Relaxed surfaces of SnMg22Te24 (P-42m)

Miller indices refer to the conventional cell with roughly a = 6.4 Å, c = 38.4 Å. A slab's termination, or an adsorbate's site, needn't be the most stable one. Unless it was free, the lattice is the bulk crystal's, which may come from another functional.

A (001) slab (44 Mg, 2 Sn and 48 Te atoms), relaxed in r2SCAN+rVV10:
94
Lattice="9.1098 0 0 0 9.1098 0 0 0 52.4822" pbc="T T F"
Sn 0 0 6.954
Te 2.312 0 8.557
Te 6.798 0 8.557
Te 1.395 4.555 8.588
Te 7.715 4.555 8.588
Mg 2.079 2.27 10.187
Mg 7.031 2.27 10.187
Mg 2.079 6.839 10.187
Mg 7.031 6.839 10.187
Te 4.555 2.334 11.563
Te 4.555 6.776 11.563
Te 0 2.233 11.999
Te 0 6.877 11.999
Mg 4.555 0 13.174
Mg 4.555 4.555 13.28
Mg 0 4.555 13.504
Mg 0 0 13.604
Te 2.396 0 14.987
Te 6.713 0 14.987
Te 2.344 4.555 14.995
Te 6.766 4.555 14.995
Mg 2.323 2.275 16.598
Mg 6.786 2.275 16.598
Mg 2.323 6.835 16.598
Mg 6.786 6.835 16.598
Te 0 2.272 18.154
Te 0 6.838 18.154
Te 4.555 2.282 18.256
Te 4.555 6.828 18.256
Mg 0 0 19.779
Mg 4.555 0 19.845
Mg 0 4.555 19.77
Mg 4.555 4.555 19.856
Te 2.258 0 21.418
Te 6.852 0 21.418
Te 2.253 4.555 21.421
Te 6.857 4.555 21.421
Mg 2.267 2.276 23.027
Mg 6.843 2.276 23.027
Mg 2.267 6.834 23.027
Mg 6.843 6.834 23.027
Te 0 2.272 24.646
Te 4.555 2.273 24.622
Te 0 6.837 24.646
Te 4.555 6.837 24.622
Mg 4.555 0 26.241
Mg 0 4.555 26.241
Mg 4.555 4.555 26.224
Mg 0 0 26.259
Te 2.283 4.555 27.836
Te 6.827 4.555 27.836
Te 2.282 0 27.86
Te 6.828 0 27.86
Mg 2.279 2.288 29.456
Mg 6.831 2.288 29.456
Mg 2.279 6.822 29.456
Mg 6.831 6.822 29.456
Te 0 2.302 31.061
Te 4.555 2.297 31.064
Te 0 6.808 31.061
Te 4.555 6.813 31.064
Mg 0 0 32.627
Mg 4.555 0 32.637
Mg 0 4.555 32.712
Mg 4.555 4.555 32.704
Te 2.273 0 34.226
Te 6.836 0 34.226
Te 2.283 4.555 34.329
Te 6.827 4.555 34.329
Mg 2.28 2.232 35.885
Mg 6.83 2.232 35.885
Mg 2.28 6.878 35.885
Mg 6.83 6.878 35.885
Te 0 2.211 37.487
Te 4.555 2.159 37.496
Te 0 6.899 37.487
Te 4.555 6.951 37.496
Mg 4.555 4.555 38.879
Mg 0 4.555 38.979
Mg 0 0 39.202
Mg 4.555 0 39.308
Te 2.322 4.555 40.483
Te 6.788 4.555 40.483
Te 2.221 0 40.919
Te 6.889 0 40.919
Mg 2.285 2.476 42.295
Mg 6.825 2.476 42.295
Mg 2.285 6.634 42.295
Mg 6.825 6.634 42.295
Te 4.555 2.243 43.925
Te 0 3.16 43.895
Te 0 5.95 43.895
Te 4.555 6.867 43.925
Sn 4.555 4.555 45.529

A (001) slab (22 Mg, 1 Sn and 24 Te atoms), relaxed in r2SCAN+rVV10 with the first 36 atoms held:
47
Lattice="6.4416 0 0 0 6.4416 0 0 0 51.104" pbc="T T F"
Te 4.816 1.625 11.761
Te 1.625 4.816 11.761
Mg 0 0 13.348
Mg 3.221 3.221 13.39
Te 1.603 1.603 14.978
Te 4.839 4.839 14.978
Mg 3.221 0 16.588
Mg 0 3.221 16.588
Te 4.829 1.613 18.197
Te 1.613 4.829 18.197
Mg 0 0 19.802
Mg 3.221 3.221 19.809
Te 1.609 1.609 21.415
Te 4.833 4.833 21.415
Mg 3.221 0 23.023
Mg 0 3.221 23.023
Te 4.831 1.61 24.632
Te 1.61 4.831 24.632
Mg 0 0 26.241
Mg 3.221 3.221 26.241
Te 1.61 1.61 27.85
Te 4.831 4.831 27.85
Mg 3.221 0 29.459
Mg 0 3.221 29.459
Te 4.833 1.609 31.068
Te 1.609 4.833 31.068
Mg 0 0 32.68
Mg 3.221 3.221 32.673
Te 1.613 1.613 34.286
Te 4.829 4.829 34.286
Mg 3.221 0 35.895
Mg 0 3.221 35.895
Te 4.839 1.603 37.504
Te 1.603 4.839 37.504
Mg 0 0 39.134
Mg 3.221 3.221 39.092
Sn 0 0 6.96
Te 1.67 1.67 8.495
Te 4.771 4.771 8.495
Mg 3.221 0 10.155
Mg 0 3.221 10.155
Te 1.569 1.569 40.732
Te 4.872 4.872 40.732
Mg 3.221 0 42.371
Mg 0 3.221 42.371
Te 4.215 2.227 43.953
Te 2.227 4.215 43.953

A (110) slab (66 Mg, 3 Sn and 72 Te atoms), relaxed in r2SCAN+rVV10 with the first 47 atoms held:
141
Lattice="9.1098 0 0 0 38.1622 0 0 0 25.8333" pbc="T T F"
Te 4.555 1.378 11.715
Mg 2.277 2.996 11.841
Mg 6.832 2.996 11.841
Te 0 7.818 11.83
Mg 2.277 9.428 11.841
Mg 6.832 9.428 11.841
Te 0 14.255 11.839
Te 4.555 14.255 11.843
Mg 2.277 15.863 11.841
Mg 6.832 15.863 11.841
Te 0 20.69 11.841
Te 4.555 20.69 11.841
Mg 2.277 22.299 11.841
Mg 6.832 22.299 11.841
Te 0 27.126 11.844
Te 4.555 27.126 11.838
Mg 2.277 28.735 11.841
Mg 6.832 28.735 11.841
Te 4.555 33.561 11.82
Mg 2.277 35.166 11.841
Mg 6.832 35.166 11.841
Te 4.555 7.818 11.851
Te 0 33.561 11.862
Te 0 1.378 11.967
Sn 4.555 0 14.118
Te 2.257 4.601 14.118
Te 6.853 4.601 14.118
Mg 0 6.23 14.118
Mg 4.555 6.188 14.118
Te 2.274 11.037 14.118
Te 6.835 11.037 14.118
Mg 0 12.649 14.118
Mg 4.555 12.642 14.118
Te 2.277 17.472 14.118
Te 6.832 17.472 14.118
Mg 0 19.081 14.118
Mg 4.555 19.081 14.118
Te 2.279 23.908 14.118
Te 6.83 23.908 14.118
Mg 0 25.513 14.118
Mg 4.555 25.52 14.118
Te 2.288 30.344 14.118
Te 6.822 30.344 14.118
Mg 0 31.932 14.118
Mg 4.555 31.974 14.118
Te 2.151 36.784 14.118
Te 6.958 36.784 14.118
Te 4.555 1.449 6.528
Te 0 7.667 7.13
Te 4.555 7.681 7.123
Te 0 14.125 7.115
Te 4.555 14.125 7.116
Te 0 20.562 7.114
Te 4.555 20.563 7.114
Te 0 26.996 7.114
Te 4.555 27.003 7.115
Te 0 33.38 7.074
Te 4.555 33.465 7.136
Te 0 1.35 7.204
Mg 2.5 2.593 7.688
Mg 6.61 2.593 7.688
Mg 2.276 8.983 7.804
Mg 6.833 8.983 7.804
Mg 2.277 15.434 7.795
Mg 6.832 15.434 7.795
Mg 2.277 21.872 7.794
Mg 6.833 21.872 7.794
Mg 2.275 28.309 7.794
Mg 6.835 28.309 7.794
Mg 2.236 34.738 7.759
Mg 6.874 34.738 7.759
Mg 0 6.217 9.483
Mg 4.555 6.254 9.491
Mg 0 12.693 9.481
Mg 4.555 12.695 9.483
Mg 0 19.133 9.481
Mg 4.555 19.133 9.481
Mg 0 25.57 9.482
Mg 4.555 25.569 9.479
Mg 0 32.013 9.485
Mg 4.555 31.998 9.472
Te 2.296 4.602 9.576
Te 6.814 4.602 9.576
Te 2.278 11.071 9.59
Te 6.832 11.071 9.59
Te 2.278 17.511 9.592
Te 6.832 17.511 9.592
Te 2.277 23.947 9.592
Te 6.833 23.947 9.592
Te 2.273 30.383 9.593
Te 6.836 30.383 9.593
Te 2.441 36.812 9.56
Te 6.669 36.812 9.56
Sn 0 38.126 9.59
Te 0 1.508 16.09
Te 0 33.625 16.329
Te 0 7.845 16.385
Te 4.555 7.841 16.365
Te 0 14.292 16.371
Te 4.555 14.291 16.367
Te 0 20.729 16.368
Te 4.555 20.728 16.368
Te 0 27.161 16.365
Te 4.555 27.167 16.372
Te 4.555 33.577 16.43
Mg 2.312 35.224 16.44
Mg 6.798 35.224 16.44
Te 4.555 1.346 16.525
Mg 2.343 3.045 16.468
Mg 6.766 3.045 16.468
Mg 2.278 9.471 16.474
Mg 6.831 9.471 16.474
Mg 2.278 15.915 16.477
Mg 6.832 15.915 16.477
Mg 2.278 22.35 16.477
Mg 6.832 22.35 16.477
Mg 2.274 28.785 16.477
Mg 6.836 28.785 16.477
Sn 0 37.756 18.019
Mg 0 5.728 18.141
Mg 0 31.564 18.149
Mg 4.555 5.781 18.181
Mg 0 12.21 18.161
Mg 4.555 12.214 18.162
Mg 0 18.652 18.164
Mg 4.555 18.652 18.165
Mg 0 25.088 18.165
Mg 4.555 25.087 18.165
Mg 4.555 31.476 18.196
Te 2.289 4.445 18.847
Te 6.821 4.445 18.847
Te 2.279 10.901 18.841
Te 6.831 10.901 18.841
Te 2.277 17.343 18.845
Te 6.832 17.343 18.845
Te 2.277 23.779 18.846
Te 6.832 23.779 18.846
Te 2.251 30.211 18.847
Te 6.859 30.211 18.847
Te 2.315 36.727 18.792
Te 6.795 36.727 18.792

A (106) slab (66 Mg, 3 Sn and 72 Te atoms), relaxed in r2SCAN+rVV10 with the first 47 atoms held:
141
Lattice="6.4416 0 0 0 54.3151 0 0 0 25.9792" pbc="T T F"
Te 4.742 47.325 11.686
Te 4.839 2.05 11.811
Mg 0 4.332 11.819
Te 4.829 6.607 11.834
Mg 0 8.883 11.843
Mg 0 49.545 11.768
Te 4.816 51.808 11.789
Mg 0 54.079 11.777
Te 4.833 11.16 11.86
Mg 0 13.438 11.873
Te 4.831 15.714 11.886
Mg 0 17.99 11.899
Te 4.831 20.267 11.913
Mg 0 22.543 11.926
Te 4.833 24.82 11.938
Sn 0 45.148 11.899
Mg 0 27.098 11.955
Te 4.829 29.373 11.965
Mg 0 31.648 11.98
Te 4.839 33.93 11.988
Mg 0 36.216 12.022
Te 4.816 38.488 12.009
Mg 0 40.751 12.03
Te 4.742 42.97 12.113
Mg 3.221 47.253 14.031
Te 1.625 49.537 14.031
Mg 3.221 2.04 14.082
Te 1.613 4.318 14.094
Mg 3.221 6.595 14.111
Te 1.609 8.87 14.121
Mg 3.221 11.146 14.136
Te 1.61 13.422 14.149
Te 1.7 44.907 14.074
Mg 3.221 51.817 14.07
Te 1.603 54.084 14.063
Mg 3.221 15.698 14.162
Te 1.61 17.975 14.176
Mg 3.221 20.251 14.189
Te 1.609 22.526 14.203
Mg 3.221 24.801 14.213
Te 1.613 27.079 14.231
Mg 3.221 29.357 14.243
Te 1.603 31.628 14.261
Mg 3.221 33.895 14.255
Te 1.625 36.175 14.293
Mg 3.221 38.459 14.293
Te 1.7 40.805 14.25
Te 4.687 2.093 7.075
Te 4.696 6.64 7.104
Te 4.699 11.192 7.132
Te 4.73 51.862 7.117
Te 4.701 15.744 7.159
Te 4.702 20.298 7.186
Te 4.701 24.852 7.212
Te 4.701 29.406 7.238
Te 4.682 47.577 7.211
Te 4.69 33.959 7.26
Te 4.697 38.519 7.293
Te 4.612 43.058 7.289
Sn 0.019 49.613 7.407
Mg 6.012 4.37 7.772
Mg 6.013 8.917 7.799
Mg 6.015 13.468 7.827
Mg 6.04 54.181 7.782
Mg 6.015 18.021 7.854
Mg 6.014 22.575 7.881
Mg 6.014 27.128 7.909
Mg 6.01 31.684 7.935
Mg 6.005 36.229 7.957
Mg 5.972 40.804 8.012
Mg 5.959 45.285 8.017
Mg 3.28 2.075 9.463
Mg 3.273 6.626 9.477
Mg 3.275 11.18 9.503
Mg 3.275 15.732 9.528
Mg 3.233 51.739 9.494
Te 1.684 54.084 9.535
Te 1.645 4.34 9.566
Te 1.647 8.896 9.594
Te 1.648 13.45 9.623
Mg 3.275 20.286 9.554
Mg 3.274 24.839 9.581
Mg 3.273 29.392 9.607
Mg 3.275 33.943 9.64
Te 1.759 49.401 9.606
Te 1.648 18.004 9.65
Te 1.648 22.557 9.677
Te 1.647 27.111 9.704
Te 1.646 31.665 9.728
Mg 3.257 38.479 9.654
Mg 3.25 43.037 9.699
Te 1.688 45.39 9.704
Te 1.633 36.211 9.753
Te 1.638 40.763 9.777
Te 4.811 42.753 16.101
Te 4.87 2.043 16.325
Te 4.876 47.243 16.266
Te 4.877 51.805 16.303
Te 4.871 6.592 16.356
Te 4.869 11.143 16.383
Te 4.869 15.696 16.41
Te 4.869 20.25 16.437
Mg 0.056 44.949 16.399
Mg 0.054 49.515 16.39
Mg 0.054 54.081 16.432
Mg 0.056 4.318 16.456
Mg 0.055 8.871 16.483
Mg 0.054 13.423 16.509
Mg 0.054 17.976 16.535
Te 4.87 24.806 16.463
Te 4.871 29.362 16.493
Te 4.95 33.932 16.468
Sn 6.42 40.485 16.459
Mg 0.053 22.532 16.563
Mg 0.054 27.089 16.59
Mg 0.064 31.641 16.626
Mg 0.113 36.266 16.66
Te 4.617 38.337 16.745
Mg 2.805 42.721 17.965
Mg 2.8 2.044 18.128
Mg 2.813 47.286 18.066
Mg 2.799 51.81 18.099
Mg 2.798 6.592 18.156
Mg 2.797 11.143 18.183
Mg 2.795 15.696 18.209
Mg 2.795 20.252 18.235
Mg 2.831 33.912 18.23
Mg 2.795 24.811 18.261
Mg 2.8 29.374 18.295
Te 2.108 36.493 18.545
Te 1.534 45.006 18.721
Te 1.483 4.312 18.822
Te 1.483 8.861 18.849
Te 1.427 40.52 18.757
Te 1.474 49.544 18.759
Te 1.486 54.083 18.793
Te 1.482 13.412 18.876
Te 1.482 17.966 18.902
Te 1.484 22.523 18.928
Te 1.486 27.084 18.955
Te 1.505 31.657 18.987

A (111) slab (66 Mg, 3 Sn and 72 Te atoms), relaxed in r2SCAN+rVV10 with the first 51 atoms held:
141
Lattice="9.1098 0 0 4.5549 38.4331 0 0 0 27.7239" pbc="T T F"
Mg 6.832 34.109 11.518
Mg 11.387 34.109 11.518
Te 2.278 16.27 11.683
Te 6.832 16.27 11.683
Te 4.555 0.034 11.912
Mg 4.555 17.867 11.873
Mg 9.11 17.867 11.873
Te 0 0.004 12.162
Mg 2.277 1.625 12.229
Mg 6.832 1.625 12.229
Te 6.834 22.66 12.445
Te 11.385 22.66 12.445
Mg 4.555 24.254 12.636
Mg 9.11 24.26 12.637
Te 4.555 6.412 12.81
Te 9.11 6.415 12.79
Mg 2.277 8.012 12.991
Mg 6.832 8.012 12.991
Te 6.843 29.05 13.208
Te 11.377 29.05 13.208
Mg 4.555 30.627 13.396
Mg 9.11 30.669 13.401
Te 4.555 12.804 13.565
Te 9.11 12.805 13.561
Mg 2.277 14.402 13.753
Mg 6.832 14.402 13.753
Te 6.706 35.445 13.971
Te 11.513 35.445 13.971
Sn 9.11 36.814 14.135
Te 4.555 19.195 14.325
Te 9.11 19.195 14.326
Mg 6.832 20.792 14.516
Mg 11.387 20.792 14.516
Te 2.257 2.949 14.68
Te 6.853 2.949 14.68
Mg 4.555 4.525 14.868
Mg 9.11 4.567 14.873
Te 4.555 25.585 15.085
Te 9.11 25.585 15.091
Mg 6.832 27.183 15.279
Mg 11.387 27.183 15.279
Te 2.274 9.339 15.443
Te 6.835 9.339 15.443
Mg 4.555 10.934 15.633
Mg 9.11 10.94 15.634
Te 4.555 31.978 15.83
Te 9.11 31.973 15.872
Mg 6.832 33.569 16.041
Mg 11.387 33.569 16.041
Te 2.277 15.73 16.206
Te 6.832 15.73 16.206
Te 2.278 16.696 7.033
Te 6.832 16.696 7.033
Te 9.11 0.45 7.471
Te 4.555 0.002 7.633
Te 6.832 23.102 7.741
Te 11.387 23.102 7.741
Mg 4.555 17.859 7.861
Mg 9.11 17.859 7.861
Te 4.555 6.91 8.12
Te 9.11 6.891 8.125
Mg 2.41 1.444 8.378
Mg 6.7 1.444 8.378
Te 6.821 29.457 8.483
Te 11.398 29.457 8.483
Mg 4.555 24.311 8.567
Mg 9.11 24.31 8.567
Mg 2.274 8.143 8.943
Mg 6.836 8.143 8.943
Te 4.555 13.272 8.878
Te 9.11 13.271 8.877
Mg 2.277 14.835 9.121
Mg 6.832 14.835 9.121
Mg 4.555 30.694 9.308
Mg 9.11 30.656 9.296
Te 6.867 35.779 9.28
Te 11.352 35.779 9.28
Sn 4.555 37.135 9.672
Te 4.555 19.78 9.862
Te 9.11 19.779 9.862
Mg 6.833 21.377 9.904
Mg 11.387 21.377 9.904
Te 2.301 3.514 10.18
Te 6.809 3.514 10.18
Mg 9.11 5.128 10.237
Mg 4.555 5.174 10.252
Te 4.555 26.158 10.608
Te 9.11 26.162 10.604
Mg 6.83 27.777 10.68
Mg 11.389 27.777 10.68
Te 2.278 9.939 11.017
Te 6.832 9.939 11.017
Mg 4.555 11.596 10.964
Mg 9.11 11.594 10.963
Te 9.11 32.514 11.315
Te 4.555 32.511 11.374
Te 4.555 37.862 16.363
Mg 4.555 17.404 16.467
Mg 9.11 17.405 16.468
Te 9.11 37.923 16.659
Mg 2.256 1.058 16.762
Mg 6.853 1.058 16.762
Te 6.832 22.15 16.96
Te 11.387 22.15 16.96
Mg 4.555 23.767 17.239
Mg 9.11 23.765 17.242
Te 4.555 5.847 17.325
Te 9.11 5.863 17.339
Mg 2.283 7.43 17.534
Mg 6.827 7.43 17.534
Mg 2.277 13.577 17.748
Mg 6.833 13.577 17.748
Te 6.824 28.537 17.709
Te 11.395 28.537 17.709
Mg 4.555 30.145 17.991
Mg 9.11 30.121 17.998
Te 4.555 12.171 18.259
Te 9.11 12.171 18.262
Mg 6.832 19.886 18.487
Mg 11.388 19.886 18.487
Te 7.107 34.956 18.497
Te 11.112 34.956 18.497
Sn 4.555 36.263 18.65
Mg 4.555 3.505 18.791
Mg 9.11 3.512 18.789
Te 4.555 18.475 19.012
Te 9.11 18.476 19.012
Mg 6.829 26.27 19.248
Mg 11.39 26.27 19.248
Te 2.275 2.15 19.327
Te 6.835 2.15 19.327
Mg 4.555 9.761 19.626
Mg 9.11 9.753 19.618
Te 4.555 24.88 19.773
Te 9.11 24.889 19.771
Mg 6.845 32.612 19.908
Mg 11.374 32.612 19.908
Te 2.279 8.449 20.146
Te 6.83 8.449 20.146
Te 9.11 31.23 20.522
Te 4.555 31.285 20.507

A (111) slab (66 Mg, 3 Sn and 72 Te atoms), relaxed in r2SCAN+rVV10 with the first 51 atoms held:
141
Lattice="9.1098 0 0 4.5549 38.4331 0 0 0 27.7239" pbc="T T F"
Mg 6.832 34.109 11.518
Mg 11.387 34.109 11.518
Te 2.278 16.27 11.683
Te 6.832 16.27 11.683
Te 4.555 0.034 11.912
Mg 4.555 17.867 11.873
Mg 9.11 17.867 11.873
Te 0 0.004 12.162
Mg 2.277 1.625 12.229
Mg 6.832 1.625 12.229
Te 6.834 22.66 12.445
Te 11.385 22.66 12.445
Mg 4.555 24.254 12.636
Mg 9.11 24.26 12.637
Te 4.555 6.412 12.81
Te 9.11 6.415 12.79
Mg 2.277 8.012 12.991
Mg 6.832 8.012 12.991
Te 6.843 29.05 13.208
Te 11.377 29.05 13.208
Mg 4.555 30.627 13.396
Mg 9.11 30.669 13.401
Te 4.555 12.804 13.565
Te 9.11 12.805 13.561
Mg 2.277 14.402 13.753
Mg 6.832 14.402 13.753
Te 6.706 35.445 13.971
Te 11.513 35.445 13.971
Sn 9.11 36.814 14.135
Te 4.555 19.195 14.325
Te 9.11 19.195 14.326
Mg 6.832 20.792 14.516
Mg 11.387 20.792 14.516
Te 2.257 2.949 14.68
Te 6.853 2.949 14.68
Mg 4.555 4.525 14.868
Mg 9.11 4.567 14.873
Te 4.555 25.585 15.085
Te 9.11 25.585 15.091
Mg 6.832 27.183 15.279
Mg 11.387 27.183 15.279
Te 2.274 9.339 15.443
Te 6.835 9.339 15.443
Mg 4.555 10.934 15.633
Mg 9.11 10.94 15.634
Te 4.555 31.978 15.83
Te 9.11 31.973 15.872
Mg 6.832 33.569 16.041
Mg 11.387 33.569 16.041
Te 2.277 15.73 16.206
Te 6.832 15.73 16.206
Te 2.278 16.709 7.025
Te 6.832 16.709 7.025
Te 4.555 0.109 7.504
Te 9.11 0.454 7.471
Te 6.832 23.101 7.738
Te 11.388 23.101 7.738
Mg 4.555 17.875 7.853
Mg 9.11 17.875 7.852
Te 4.555 6.904 8.116
Te 9.11 6.886 8.12
Mg 2.409 1.487 8.338
Mg 6.7 1.487 8.338
Te 6.822 29.454 8.481
Te 11.397 29.454 8.481
Mg 4.555 24.314 8.565
Mg 9.11 24.312 8.564
Mg 2.274 8.133 8.941
Mg 6.836 8.133 8.941
Te 4.555 13.296 8.905
Te 9.11 13.294 8.903
Mg 2.277 14.854 9.114
Mg 6.833 14.854 9.114
Mg 4.555 30.693 9.305
Mg 9.11 30.657 9.296
Te 6.882 35.781 9.291
Te 11.338 35.781 9.291
Sn 4.555 37.136 9.669
Te 4.555 19.782 9.864
Te 9.11 19.781 9.863
Mg 6.833 21.382 9.904
Mg 11.387 21.382 9.904
Te 2.3 3.518 10.184
Te 6.81 3.518 10.184
Mg 9.11 5.127 10.238
Mg 4.555 5.171 10.252
Te 4.555 26.157 10.608
Te 9.11 26.159 10.603
Mg 6.831 27.778 10.68
Mg 11.389 27.778 10.68
Te 2.278 9.937 11.01
Te 6.832 9.937 11.01
Mg 4.555 11.588 10.97
Mg 9.11 11.587 10.969
Te 9.11 32.511 11.317
Te 4.555 32.511 11.368
Te 4.555 37.864 16.348
Mg 4.555 17.406 16.469
Mg 9.11 17.406 16.469
Te 9.11 37.914 16.661
Mg 2.252 1.051 16.759
Mg 6.858 1.051 16.759
Te 6.832 22.15 16.959
Te 11.387 22.15 16.959
Mg 4.555 23.77 17.24
Mg 9.11 23.768 17.244
Te 4.555 5.847 17.325
Te 9.11 5.861 17.339
Mg 2.282 7.426 17.535
Mg 6.828 7.426 17.535
Te 6.827 28.536 17.706
Te 11.392 28.536 17.706
Mg 2.277 13.58 17.754
Mg 6.833 13.58 17.754
Mg 4.555 30.143 17.988
Mg 9.11 30.124 18
Te 4.555 12.173 18.258
Te 9.11 12.173 18.261
Mg 6.832 19.888 18.489
Mg 11.387 19.888 18.489
Te 7.023 34.928 18.504
Te 11.196 34.928 18.504
Sn 4.555 36.358 18.717
Mg 4.555 3.499 18.787
Mg 9.11 3.502 18.783
Te 4.555 18.476 19.013
Te 9.11 18.477 19.012
Te 2.276 2.146 19.325
Te 6.834 2.146 19.325
Mg 6.829 26.273 19.25
Mg 11.39 26.273 19.25
Mg 4.555 9.762 19.627
Mg 9.11 9.753 19.618
Te 4.555 24.88 19.774
Te 9.11 24.888 19.773
Mg 6.809 32.596 19.924
Mg 11.41 32.596 19.924
Te 2.279 8.45 20.146
Te 6.83 8.45 20.146
Te 4.555 31.216 20.535
Te 9.11 31.252 20.512
